Relaxed crystal structures

BiCu7O12 (Im-3), relaxed in r2SCAN+U:
{"group": "Im-3", "cell": {"a": 7.282}, "sites": [["Bi", "2a", 0, 0, 0], ["Cu", "6b", 0, 0.5, 0.5], ["Cu", "8c", 0.25, 0.25, 0.25], ["O", "24g", 0, 0.1714, 0.3117]]}
